Relaxed structures: amorphous Hf71Ta15Y14 oxide

A learned potential made each cell by melting and quenching, and DFT then relaxed it at 0 K.

A cell of the glass, with its volume free (Hf24O68Ta5Y5), relaxed in r2SCAN+rVV10:
102
Lattice="10.9832 0 0 0 10.9832 0 0 0 10.9832" pbc="T T T"
O 5.742 8.417 0.012
O 4.573 0.027 0.11
O 2.65 5.059 0.412
Ta 10.651 9.181 0.516
O 8.784 9.415 0.491
O 10.271 2.066 0.645
O 6.634 1.302 0.691
Hf 6.719 10.31 0.735
O 7.689 4.503 0.771
O 5.159 5.871 0.817
Hf 3.338 9.701 1.107
Hf 9.075 5.815 1.227
Hf 4.431 1.689 1.308
Hf 0.823 3.208 1.435
O 3.588 7.679 1.468
O 7.574 7.214 1.566
O 1.421 9.208 1.637
O 10.475 7.55 1.651
O 5.236 3.573 1.841
O 10.66 4.749 2.006
O 2.802 2.893 2.088
Hf 5.628 7.48 2.052
O 5.207 9.546 2.111
O 3.031 0.403 2.339
Hf 3.665 4.907 2.27
O 10.25 10.228 2.366
Y 9.361 1.278 2.604
O 7.603 10.509 2.653
Y 8.669 8.532 2.949
O 0.519 2.047 3.021
O 5.44 1.229 3.118
O 1.924 5.171 3.146
O 9.184 6.167 3.299
Hf 0.358 6.264 3.489
O 4.701 6.293 3.454
Hf 0.787 9.535 3.505
Hf 6.071 3.141 3.585
O 8.107 2.79 3.782
O 6.566 8.232 3.92
Hf 5.88 10.341 3.882
Hf 2.4 1.817 3.959
O 6.797 5.015 3.969
O 1.799 7.875 4.096
O 4.039 3.438 4.28
O 10.323 8.343 4.408
O 1.464 10.956 4.663
Hf 8.65 4.914 4.782
O 9.487 0.981 4.933
O 4.28 9.726 4.958
O 10.731 5.271 5.128
Hf 5.962 6.525 5.102
O 6.749 0.279 5.408
O 3.63 1.261 5.547
O 6.345 2.81 5.646
O 1.199 2.687 5.659
Ta 8.02 1.803 5.791
O 7.953 6.494 5.812
Hf 2.703 8.273 5.883
O 9.11 3.491 6.21
O 4.581 7.478 6.188
Hf 4.415 2.998 6.334
O 5.218 5.014 6.345
Y 0.302 0.666 6.414
O 2.287 6.444 6.504
Y 9.762 7.894 6.554
O 9.564 10.135 6.731
Hf 4.703 10.732 6.706
Hf 0.13 3.922 6.835
O 0.924 8.727 7.042
Hf 3.913 5.981 7.532
O 3.246 9.634 7.483
O 6.285 9.723 7.516
O 7.793 1.26 7.607
O 10.387 6.046 7.605
O 4.886 1.503 7.697
O 3.233 3.923 7.684
O 10.629 2.276 7.922
Ta 8.322 10.389 8.125
O 8.399 8.44 8.316
O 1.308 0.397 8.358
O 4.712 7.491 8.725
O 0.942 4.376 8.753
Hf 1.647 9.495 8.828
Hf 6.467 8.291 9.121
O 6.803 3.557 9.23
Ta 0.346 6.165 9.189
O 2.284 6.508 9.183
O 9.48 0.131 9.369
Y 6.117 1.575 9.48
O 4.542 5.18 9.502
O 7.133 6.383 9.613
Hf 0.055 1.393 9.748
Hf 2.899 3.841 9.729
O 6.989 10.356 9.716
O 0.187 8.15 9.826
O 2.946 8.902 10.253
O 4.329 2.636 10.436
Ta 6.397 4.905 10.401
O 10.157 5.687 10.513
Hf 3.764 6.962 10.532
O 1.571 2.539 10.575
O 0.713 10.57 10.625

A cell of the glass, with its volume free (Hf24O68Ta5Y5), relaxed in r2SCAN+rVV10:
102
Lattice="10.8708 0 0 0 10.8708 0 0 0 10.8708" pbc="T T T"
O 10.861 3.857 0.25
O 5.414 4.598 0.206
O 0.475 6.419 0.524
O 7.939 7.727 0.499
Hf 7.034 5.878 0.697
Y 3.43 10.774 0.804
O 7.805 3.883 0.904
O 5.481 7.651 0.856
Ta 1.696 4.959 0.956
Hf 3.446 7.45 1.055
Hf 9.826 7.69 1.111
O 1.311 0.583 1.234
O 9.472 1.601 1.171
Hf 5.904 2.872 1.173
O 4.41 1.616 1.697
O 8.842 5.867 1.845
Ta 8.125 0.335 1.852
Hf 9.621 3.627 1.901
O 9.651 9.719 1.874
O 6.601 9.94 1.863
O 3.286 5.419 1.985
O 4.039 9.182 2.194
O 7.082 1.762 2.381
O 0.584 4.748 2.555
O 2.068 7.53 2.621
O 6.274 6.237 2.714
O 5.149 3.642 3.003
O 10.527 7.622 2.965
Hf 5.936 8.402 3.036
Hf 1.139 1.048 3.143
O 3.024 0.227 3.415
O 10.443 2.279 3.509
O 7.889 8.087 3.572
O 2.257 2.745 3.697
O 8.51 0.005 3.756
Hf 4.159 1.96 3.817
O 9.069 4.335 3.775
Hf 2.709 9.029 3.777
Hf 4.568 5.399 3.879
Hf 8.06 6.049 3.867
Hf 0.767 6.223 3.986
Hf 9.665 9.139 3.998
O 0.678 10.139 4.037
O 4.397 7.536 4.073
O 2.607 5.458 4.605
O 6.003 9.792 4.684
O 7.765 2.549 4.986
O 6.56 5.251 5.004
O 9.709 6.715 5.034
O 1.329 7.846 5.141
O 5.601 1.514 5.195
Hf 9.698 3.077 5.261
Hf 7.415 0.525 5.417
O 4.338 3.902 5.394
O 0.349 4.762 5.527
Hf 2.221 3.702 5.648
O 3.199 9.468 5.704
O 3.066 1.783 5.816
O 8.86 9.495 5.842
Hf 6.273 3.461 5.998
O 9.282 1.163 6.232
O 0.563 2.418 6.41
Hf 5.114 9.389 6.412
O 5.694 7.561 6.731
Ta 1.562 8.872 6.713
O 8.866 4.27 6.85
Hf 9.997 5.905 6.913
O 6.819 10.406 7.233
O 1.212 10.725 7.16
O 8.368 6.977 7.377
O 6.903 2.185 7.536
O 10.768 8.101 7.51
Ta 10.554 1.111 7.614
Hf 2.857 1.372 7.68
Hf 8.684 8.975 7.707
O 4.24 10.777 7.712
O 2.396 3.697 7.771
O 6.025 4.671 7.765
O 2.598 8.035 7.916
Ta 6.469 6.56 8.18
O 0.272 5.401 8.541
O 9.693 10.558 8.541
Hf 5.805 0.915 8.741
O 4.295 2.237 8.797
O 9.859 2.505 8.816
O 7.093 8.458 8.925
O 1.223 1.468 9.041
Y 7.843 3.521 9.091
Hf 0.785 3.542 9.234
Y 4.095 4.572 9.305
O 5.018 6.652 9.265
Y 1.179 7.446 9.532
O 7.646 5.669 9.612
O 6.551 2.093 10.22
O 5.181 10.488 10.242
O 10.477 8.7 10.35
O 2.736 6.106 10.459
O 2.377 3.639 10.562
O 2.537 8.814 10.827
Hf 6.619 9.172 10.763
O 8.102 10.582 10.799
Y 10.46 10.846 10.764

A cell of the glass, with its volume free (Hf24O68Ta5Y5), relaxed in r2SCAN+rVV10:
102
Lattice="10.9437 0 0 0 10.9437 0 0 0 10.9437" pbc="T T T"
O 1.785 10.234 0.03
O 9.442 10.673 0.194
Hf 2.248 1.235 0.328
O 3.475 5.418 0.261
O 5.414 3.343 0.395
O 6.103 6.089 0.435
O 9.029 6.065 0.376
O 4.134 8.333 0.476
O 7.888 1.81 0.738
Ta 9.827 1.611 0.751
O 0.586 5.439 0.833
O 6.596 10.329 0.909
O 4.117 0.415 0.991
Hf 5.877 1.38 1.277
Hf 0.074 9.611 1.267
Hf 2.219 4.337 1.635
O 0.552 0.666 1.725
Hf 9.854 4.684 1.779
O 2.499 2.316 2.048
O 9.255 8.704 2.043
Hf 4.664 9.52 2.011
Hf 5.785 4.632 2.111
O 9.94 2.721 2.352
Ta 7.761 9.811 2.407
O 7.851 4.551 2.458
O 6.344 8.411 2.596
O 8.854 0.447 2.737
O 3.836 4.853 2.749
O 5.763 2.751 2.847
O 0.79 4.268 3.02
O 3.002 10.115 2.973
O 5.87 0.089 3.056
O 0.658 9.078 3.135
Hf 2.027 0.873 3.493
O 9.763 5.99 3.514
O 4.195 8.027 3.801
O 6.082 5.775 3.891
Hf 9.423 1.812 4.11
O 1.667 6.722 4.053
Y 9.778 8.154 4.185
O 7.865 9.417 4.281
Hf 2.335 8.642 4.383
O 0.356 1.205 4.451
Hf 8.007 5.199 4.47
O 3.207 2.014 4.573
Y 5.547 1.515 4.699
Hf 0.418 5.229 4.721
Y 3.857 5.859 4.714
Hf 6.25 8.063 4.684
O 9.707 3.792 4.931
O 7.625 2.102 5.022
O 8.023 7.044 5.214
O 2.035 10.439 5.318
O 4.603 4.111 5.912
O 2.015 4.726 5.879
O 10.396 9.36 5.867
O 5.462 9.464 5.88
O 9.634 1.207 6.175
O 7.618 4.359 6.302
O 0.055 6.547 6.321
O 5.365 6.93 6.278
O 2.813 7.643 6.324
Hf 0.49 0.212 6.372
Hf 3.118 2.86 6.42
O 4.54 1.414 6.707
Ta 8.64 2.744 6.798
O 1.336 1.859 7.236
Y 5.899 5.103 7.442
Hf 1.762 6.219 7.439
Hf 4.789 8.569 7.529
Hf 10.075 8.542 7.66
O 10.011 3.394 7.889
O 7.727 1.846 8.108
O 0.543 10.062 8.124
O 2.599 3.795 8.187
O 3.475 10.08 8.289
O 8.789 9.781 8.376
O 5.999 9.959 8.538
Hf 4.87 0.776 8.553
O 5.378 3.037 8.604
O 0.755 7.629 8.556
Hf 0.774 3.073 8.889
O 4.311 5.432 8.881
O 9.187 7.053 8.911
O 0.733 5.168 8.96
O 5.92 7.327 9.01
O 3.221 7.593 8.985
O 7.389 5.052 9.109
Hf 1.944 9.206 9.299
O 3.358 1.588 9.599
Hf 3.908 3.71 9.803
Hf 7.56 10.307 9.831
Y 7.316 3.046 9.903
O 6.198 1.032 10.086
Ta 7.634 6.691 10.111
O 0.315 1.571 10.237
Hf 10.778 6.462 10.181
Ta 4.474 6.8 10.348
O 7.653 8.494 10.59
O 2.039 3.335 10.755
O 9.644 3.432 10.907
O 0.541 8.153 10.937

A cell of the glass, with its volume free (Hf24O68Ta5Y5), relaxed in r2SCAN+rVV10:
102
Lattice="10.7878 0 0 0 10.7878 0 0 0 10.7878" pbc="T T T"
O 9.041 0.168 0.054
O 1.093 9.088 0.121
Y 3.927 4.786 0.206
Ta 7.757 7.242 0.204
O 1.909 3.79 0.308
O 0.986 1.026 0.375
Hf 10.042 1.998 0.616
O 8.097 5.317 0.591
O 9.441 8.03 0.55
O 6.372 8.691 0.672
Hf 6.592 2.95 0.946
O 1.256 6.526 0.863
O 6.248 0.98 1.106
O 10.187 4.108 1.196
O 3.472 10.706 1.235
O 3.85 7.976 1.329
Hf 2.427 1.927 1.471
O 5.513 4.414 1.842
Ta 0.962 5.06 1.994
Hf 2.314 9.231 1.96
O 2.967 5.072 2.207
O 7.326 6.938 2.172
O 7.952 3.285 2.413
O 9.92 1.342 2.542
O 4.171 2.403 2.513
Hf 8.6 5.233 2.631
Hf 5.57 7.981 2.686
O 1.288 3.107 2.751
O 10.262 6.262 2.759
O 1.804 0.393 2.931
Hf 5.012 0.423 2.853
O 6.42 9.801 3.145
Ta 4.272 4.294 3.363
O 3.832 9.177 3.401
O 4.745 6.271 3.6
O 0.983 8.962 3.581
O 6.469 1.569 3.762
Hf 8.467 2.069 3.946
Hf 0.098 0.1 3.964
O 1.291 5.382 4.066
O 9.728 3.948 4.307
O 8.856 0.069 4.374
O 7.817 5.57 4.461
O 4.07 0.561 4.656
O 5.642 4.148 4.709
O 6.307 7.968 4.663
O 3.171 3.403 4.784
Hf 1.132 3.532 4.773
Y 0.225 7.2 4.784
O 0.054 1.769 5.084
Hf 7.511 9.579 5.141
Hf 2.879 9.767 5.086
Hf 5.981 6.103 5.235
Y 5.238 2.124 5.587
O 9.197 8.456 5.568
O 2.243 7.817 5.719
O 7.867 2.775 5.76
O 1.194 10.572 5.881
Hf 8.792 4.666 6.029
O 6.64 0.387 6.296
O 4.173 9.15 6.448
O 9.98 6.171 6.54
O 4.504 5.97 6.651
O 7.335 6.058 6.831
O 0.697 3.445 6.861
O 7.214 8.888 7.066
Hf 0.461 1.261 7.169
Ta 3.302 7.366 7.269
O 9.34 1.043 7.421
O 5.835 3.156 7.494
Hf 8.737 7.607 7.488
O 4.27 0.81 7.559
Hf 7.705 2.024 7.662
Hf 5.549 9.974 7.685
O 1.919 6.207 7.858
O 8.433 3.929 8.028
O 5.132 7.742 8.249
O 2.057 1.872 8.399
Y 5.985 5.356 8.44
O 10.408 8.082 8.704
Hf 4.418 2.382 8.808
Hf 1.442 3.9 8.779
O 3.481 4.139 8.756
O 2.707 8.618 8.8
O 0.338 10.603 8.818
O 6.658 0.83 8.931
O 8.226 6.366 9.205
O 10.566 2.897 9.535
O 0.183 5.423 9.469
O 8.109 9 9.493
Y 2.451 0.019 9.666
Hf 1.322 7.122 9.701
O 5.027 9.961 9.7
Hf 9.229 4.508 9.841
O 5.71 3.634 10.049
O 3.257 6.512 9.967
Ta 10.1 9.504 10.023
Hf 4.605 8.006 10.212
O 5.848 6.425 10.438
Hf 6.971 10.484 10.537
O 3.666 1.872 10.555
O 8.248 2.735 10.562

A cell of the glass, with its volume free (Hf24O69Ta6Y4), relaxed in r2SCAN+rVV10:
103
Lattice="11.0801 0 0 0 11.0801 0 0 0 11.0801" pbc="T T T"
Ta 7.413 0.223 0.022
Hf 1.618 5.117 0.079
O 6.035 9.914 0.092
Hf 6.902 6.792 0.168
Ta 9.955 8.328 0.352
O 6.154 1.611 0.587
O 3.548 0.832 0.692
Hf 9.628 4.936 0.683
Hf 3.931 10.056 0.925
O 0.047 6.959 1.069
O 8.075 8.277 1.233
O 4.552 3.658 1.312
O 7.678 5.378 1.357
O 10.659 9.676 1.36
O 8.457 0.479 1.493
O 0.366 4.169 1.534
O 2.625 5.741 1.704
O 2.249 9.321 1.724
O 5.653 6.976 1.873
Hf 5.829 2.535 2.513
O 7.88 3.092 2.631
Hf 1.742 7.439 2.606
O 5.149 9.856 2.57
Hf 4.335 5.649 2.729
Hf 6.681 8.571 2.726
O 1.309 1.275 2.821
Hf 0.785 10.41 2.818
O 9.591 5.242 2.895
Hf 8.703 1.358 3.393
O 5.872 4.406 3.355
Ta 7.749 4.994 3.427
O 3.513 7.4 3.487
O 6.759 1.055 3.577
O 4.285 1.661 3.596
Hf 0.204 4.296 3.591
O 10.126 10.967 3.727
O 0.664 8.632 3.752
O 7.269 6.852 3.881
O 0.987 6.093 3.97
O 7.653 9.669 4.068
O 10.046 2.772 4.222
Hf 2.462 1.616 4.338
O 2.449 10.612 4.44
O 1.789 3.483 4.618
Y 5.385 10.844 4.638
O 3.833 5.241 4.657
O 5.541 8.586 5.062
O 7.999 4.43 5.183
O 9.329 8.124 5.219
Hf 9.415 10.164 5.453
O 8.69 1.081 5.584
Hf 7.399 8.001 5.631
Y 0.183 7.324 5.653
Y 4.111 7.164 5.809
O 10.599 4.894 5.931
O 0.151 9.669 6.006
Hf 9.267 3.162 6.117
Hf 3.039 4.16 6.169
O 2.316 8.315 6.231
O 1.411 1.085 6.346
O 3.738 2.366 6.279
Ta 1.974 10.185 6.278
O 6.042 0.967 6.367
O 7.675 9.717 6.669
O 3.752 10.661 6.885
O 6.89 6.696 7.049
O 4.192 5.356 7.21
Hf 7.606 0.518 7.532
O 7.811 2.573 7.461
O 10.549 2.891 7.694
O 1.719 3.944 7.741
O 1.164 6.637 7.703
O 9.717 7.029 7.711
O 9.673 10.869 7.656
Hf 4.596 1.205 7.756
Hf 10.963 5.034 7.974
Hf 1.23 1.99 8.123
O 4.076 7.831 8.119
O 1.323 10.008 8.244
O 8.816 4.716 8.291
Ta 8.125 6.535 8.486
O 5.914 10.864 8.669
Hf 2.102 8.085 8.791
O 3.045 1.629 9.052
O 5.489 2.71 9.19
Ta 10.632 10.426 9.179
Hf 7.558 3.346 9.313
Y 4.358 5.631 9.289
Hf 5.31 8.948 9.309
O 7.206 8.022 9.395
O 7.932 1.209 9.559
O 0.244 0.975 9.652
O 6.694 5.293 9.67
O 0.11 8.605 9.897
O 11.034 4.929 10.048
O 2.393 6.654 10.122
O 3.501 9.411 10.12
O 3.021 4.036 10.313
O 9.078 9.998 10.327
O 8.982 6.607 10.52
O 5.09 7.273 10.518
Hf 4.186 2.421 10.783
O 8.774 3.465 10.846

A cell of the glass, with its volume free (Hf24O68Ta5Y5), relaxed in r2SCAN+rVV10:
102
Lattice="10.7586 0 0 0 10.7586 0 0 0 10.7586" pbc="T T T"
O 7.568 3.694 0.11
O 7.62 10.414 0.199
O 4.675 3.926 0.524
O 2.385 5.948 0.631
O 10.602 5.552 0.716
O 10.51 8.612 0.744
O 9.197 1.718 0.773
O 2.68 8.864 0.908
O 0.667 0.465 0.996
O 0.65 3.121 1.122
Hf 9.307 3.932 1.082
Ta 9.407 10.236 1.09
O 3.42 1.671 1.345
O 6.142 1.674 1.608
O 8.192 5.762 1.61
O 5.195 8.899 1.578
Hf 3.729 7.252 1.663
O 5.507 6.293 1.758
Hf 3.756 10.379 1.793
Ta 4.811 2.852 2.01
Hf 9.721 7.216 2.028
O 8.46 8.853 1.974
Hf 1.46 4.904 2.124
Hf 0.692 1.73 2.705
O 9.805 0.258 2.903
O 9.785 3.637 3.034
O 6.14 4.05 3.003
O 3.166 5.621 3.138
O 2.051 0.285 3.212
O 0.214 5.997 3.21
O 2.001 3.268 3.252
Hf 6.756 6.008 3.279
O 3.015 8.402 3.411
O 4.669 0.029 3.496
O 10.593 8.417 3.642
O 8.6 6.825 3.833
O 7.832 1.897 4.023
O 4.39 2.65 4.029
O 5.67 7.259 4.405
Hf 1.347 9.517 4.401
Hf 9.661 4.982 4.583
Ta 8.919 0.573 4.687
O 7.865 9.659 4.733
O 0.013 1.721 4.805
Hf 3.15 4.289 4.771
Hf 6.406 3.056 4.861
O 7.557 4.853 4.949
Hf 3.931 0.835 5.066
Hf 3.826 7.663 5.15
Hf 9.269 8.234 5.192
O 0.947 4.553 5.251
O 5.06 4.478 5.64
O 10.332 10.02 5.553
O 5.803 1.254 5.738
O 2.108 0.169 5.781
O 3.057 5.961 5.886
O 1.917 8.261 5.857
O 2.584 2.733 6.044
O 9.505 3.502 6.026
O 4.278 9.564 5.977
O 9.918 6.527 6.077
Ta 0.7 2.867 6.275
Y 6.394 9.025 6.407
O 8.35 0.754 6.53
O 7.517 7.103 6.632
Y 1.152 6.349 6.829
Hf 6.373 5.397 6.874
O 7.003 3.256 6.985
O 5.039 7.248 6.965
O 8.917 8.834 7.391
Hf 2.733 10.234 7.568
O 4.149 0.968 7.692
Hf 6.347 1.263 7.703
O 0.367 4.3 7.725
O 10.739 1.78 7.809
Hf 9.806 10.626 7.809
O 0.77 9.664 7.891
Hf 8.965 3.358 7.969
O 8.169 5.231 8.224
Ta 8.754 7.101 8.293
O 6.37 10.052 8.353
O 5.432 5.28 8.639
O 2.342 5.842 8.626
Hf 4.037 6.817 8.636
O 3.082 8.598 8.66
O 8.242 1.61 8.805
O 10.538 6.77 8.864
O 2.025 0.521 9.405
O 5.838 2.192 9.378
O 1.905 3.173 9.696
Hf 0.936 4.937 9.717
O 7.638 7.541 9.713
Y 3.736 1.93 9.781
O 10.002 3.574 9.812
O 10.033 10.583 9.822
Y 1.268 9.224 10.08
Hf 0.437 1.76 10.164
O 4.913 7.392 10.312
Hf 5.975 9.23 10.498
O 4.681 10.691 10.612
Hf 7.293 1.704 10.697
Y 6.358 5.498 10.676
